Relaxed structures from a DFT study of these cases:
- bulk wurtzite GaN; stress-free
- bulk rock-salt NbN; stress-free
- a shorted capacitor of wurtzite GaN (0001) between N-ended NbN(111) electrodes; 8 cation planes thick, rock-salt NbN strained to fit the film, abrupt single-domain model

They can include metastable forms, forms that only their symmetry keeps from distorting, and reference structures, such as a clean host or a free molecule. Many lattices were held, and may come from another functional. Learned potentials proposed many of the starting structures, and made any amorphous part.

A periodic stack of film and electrode (8 Ga, 12 N and 3 Nb atoms), relaxed in r2SCAN+rVV10 with its third lattice vector free:
23
Lattice="3.1813 0 0 -1.5906 2.7551 0 1.5847 -0.9238 29.2821" pbc="T T T"
Ga -0.002 0.005 0.024
N 3.182 0.004 1.984
Ga 1.591 0.922 2.614
N 1.595 0.922 4.569
Ga 3.186 0.003 5.201
N 3.185 0.004 7.155
Ga 1.594 0.923 7.786
N 1.595 0.921 9.742
Ga 3.186 0.002 10.374
N 3.187 -0.003 12.331
Ga 1.597 0.915 12.964
N 1.6 0.908 14.919
Ga 3.191 -0.011 15.55
N 3.198 -0.015 17.505
Ga 1.608 0.903 18.131
N 1.603 0.91 20.069
Nb 0.009 1.829 21.168
N 3.185 -0.009 22.373
Nb 1.587 0.905 23.537
N -0.01 1.826 24.813
Nb 3.185 -0.002 26.418
N 1.587 0.913 26.87
N 3.174 -0.002 28.671
